Relaxed structures from a DFT study of the aqueous equilibrium [CrO2Cl(OH)] + Cl⁻ + H2O + H⁺ ⇌ [CrO2Cl2(H2O)2]

They can include metastable forms and fragments. Learned potentials proposed many of the starting structures.

A dissolved species (2 Cl, 1 Cr and 2 O atoms, singlet), relaxed in B3LYP-D4 in a continuum of water:
5
pbc="F F F"
Cr -0.064 -0.013 -0.11
Cl 1.009 -1.566 0.868
Cl 0.072 1.789 1.011
O -1.554 -0.425 -0.246
O 0.536 0.215 -1.523

A dissolved species (2 Cl, 1 Cr, 4 H and 4 O atoms, singlet), relaxed in B3LYP-D4 in a continuum of water:
11
pbc="F F F"
Cr 0.569 -0.343 -0.875
Cl -0.739 -2.141 -0.384
Cl 1.354 1.772 -0.572
O 1.943 -1.078 -0.863
O 0.173 -0.204 -2.375
O 0.671 -0.29 1.402
O -1.364 0.718 -0.331
H -0.058 -0.752 1.848
H 0.685 0.602 1.787
H -1.248 1.538 0.177
H -1.985 0.178 0.186

A dissolved species (2 Cl, 1 Cr, 2 H and 3 O atoms, singlet), relaxed in B3LYP-D4 in a continuum of water:
8
pbc="F F F"
Cr 0.681 -0.391 -0.059
Cl 1.348 1.768 -0.312
Cl -0.823 -2.083 0.145
O -1.065 0.635 0.294
O 1.595 -0.763 1.139
O 1.332 -0.915 -1.369
H -1.921 0.188 0.164
H -1.147 1.56 -0.001

A dissolved species (2 Cl, 1 Cr, 2 H and 3 O atoms, singlet), relaxed in B3LYP-D4 in a continuum of water:
8
pbc="F F F"
Cr 0.723 -0.297 -0.082
Cl 1.028 1.866 -0.715
Cl -0.457 -2.11 0.621
O -1.118 0.521 0.313
O 1.833 -0.347 1.003
O 1.265 -0.938 -1.388
H -1.901 -0.058 0.355
H -1.372 1.363 -0.107

A dissolved species with 12 outer waters (2 Cl, 1 Cr, 24 H and 14 O atoms, singlet), relaxed in B3LYP-D4 in a continuum of water:
41
pbc="F F F"
Cr -4.169 0.212 -0.705
Cl -3.998 2.198 0.018
Cl -5.57 0.13 -2.3
O -4.642 -0.714 0.449
O -2.785 -0.272 -1.216
O -0.642 3.155 -0.748
H 0.323 3.194 -0.915
H -0.733 2.403 -0.116
O 1.118 0.698 -2.855
H 0.237 1.102 -3.077
H 1.499 0.398 -3.694
O -0.579 0.919 0.861
H -1.219 0.522 1.501
H -0.365 0.201 0.222
O 2.114 2.709 -1.262
H 2.771 3.277 -1.691
H 1.904 1.994 -1.91
O 0.2 -1.039 -0.956
H -0.589 -1.456 -1.334
H 0.59 -0.497 -1.686
O 2.233 -4.842 0.799
H 1.972 -3.895 0.914
H 2.967 -4.82 0.168
O -1.315 1.888 -3.073
H -1.979 1.219 -2.844
H -1.163 2.388 -2.228
O 1.981 1.795 1.383
H 1.048 1.478 1.323
H 2.16 2.136 0.48
O 3.332 -0.473 1.994
H 2.899 0.388 1.744
H 4.127 -0.527 1.443
O 1.409 -2.251 1.209
H 1.021 -1.845 0.4
H 2.13 -1.633 1.492
O -2.251 -0.319 2.643
H -1.696 -1.121 2.818
H -3.039 -0.65 2.187
O -0.545 -2.398 3.108
H 0.165 -2.363 2.415
H -0.921 -3.289 3.04

A dissolved species with 12 outer waters (2 Cl, 1 Cr, 28 H and 16 O atoms, singlet), relaxed in B3LYP-D4 in a continuum of water:
47
pbc="F F F"
Cr 1.702 0.922 -0.97
Cl 2.461 -1.213 -0.72
Cl 0.269 2.733 -0.791
O 2.957 1.668 -0.413
O 1.828 0.987 -2.523
O 1.141 0.62 1.169
O -0.206 -0.111 -1.164
H 0.584 -0.182 1.381
H 0.708 1.379 1.631
H -1.005 0.28 -0.714
H -0.253 -1.078 -0.948
O 2.041 -2.553 3.159
H 1.967 -2.72 4.111
H 2.569 -1.723 3.082
O -2.505 0.614 0.002
H -2.886 1.476 -0.218
H -2.39 0.606 0.992
O -0.643 2.747 -4.006
H -1.445 3.283 -4.106
H -0.386 2.865 -3.073
O 3.32 -0.136 2.666
H 2.566 0.229 2.141
H 3.416 0.457 3.427
O -0.873 -2.636 -0.494
H -1.826 -2.485 -0.743
H -0.587 -3.448 -0.936
O -0.994 -0.03 -3.86
H -0.684 -0.11 -2.931
H -0.949 0.938 -4.027
O -0.209 -1.558 1.946
H 0.534 -2.017 2.409
H -0.426 -2.084 1.144
O -2 0.432 2.652
H -1.395 -0.334 2.534
H -1.398 1.196 2.77
O -3.405 -1.28 -3.774
H -4.11 -0.656 -4.002
H -2.562 -0.762 -3.858
O -3.379 -1.827 -1.06
H -3.435 -1.654 -2.031
H -3.2 -0.943 -0.667
O 5.457 -0.099 0.871
H 4.729 -0.093 1.534
H 5.028 -0.418 0.062
O -0.114 2.539 2.66
H 0.356 2.81 3.465
H -0.369 3.367 2.222

A dissolved species with 12 outer waters (2 Cl, 1 Cr, 28 H and 16 O atoms, singlet), relaxed in B3LYP-D4 in a continuum of water:
47
pbc="F F F"
Cr 0.981 -1.328 -2.005
Cl -1.023 -2.285 -1.458
Cl 2.789 0.068 -1.845
O 1.809 -2.652 -2.019
O 0.629 -1.033 -3.502
O 1.179 -1.344 0.218
O -0.058 0.511 -1.437
H 0.315 -1.163 0.688
H 1.8 -0.688 0.618
H 0.438 1.161 -0.88
H -0.954 0.46 -1.022
O -1.24 3.214 -3.344
H -1.824 3.404 -2.594
H -0.325 3.346 -2.993
O 0.519 0.413 3.6
H 0.567 -0.408 4.159
H 0.343 1.145 4.209
O 0.555 -1.959 4.907
H 1.45 -2.307 5.039
H 0.162 -2.52 4.187
O -2.526 0.605 -0.246
H -3.092 0.371 -1.03
H -2.73 1.53 -0.042
O -1.027 -0.798 1.634
H -0.659 -0.179 2.301
H -1.643 -0.296 1.058
O -1.796 0.67 -4.227
H -1.022 0.12 -4.015
H -1.552 1.575 -3.91
O 1.54 -3.931 1.147
H 1.53 -3.021 0.769
H 2.389 -4.001 1.608
O 2.435 0.587 1.694
H 3.344 0.627 2.026
H 1.841 0.545 2.487
O -3.822 -0.042 -2.525
H -3.116 0.203 -3.179
H -4.584 0.512 -2.755
O -0.608 -3.294 2.822
H 0.146 -3.614 2.274
H -0.904 -2.481 2.359
O 1.328 3.561 -2.417
H 1.561 4.497 -2.322
H 1.383 3.189 -1.509
O 1.187 2.385 0.097
H 1.743 1.821 0.693
H 0.547 2.825 0.677
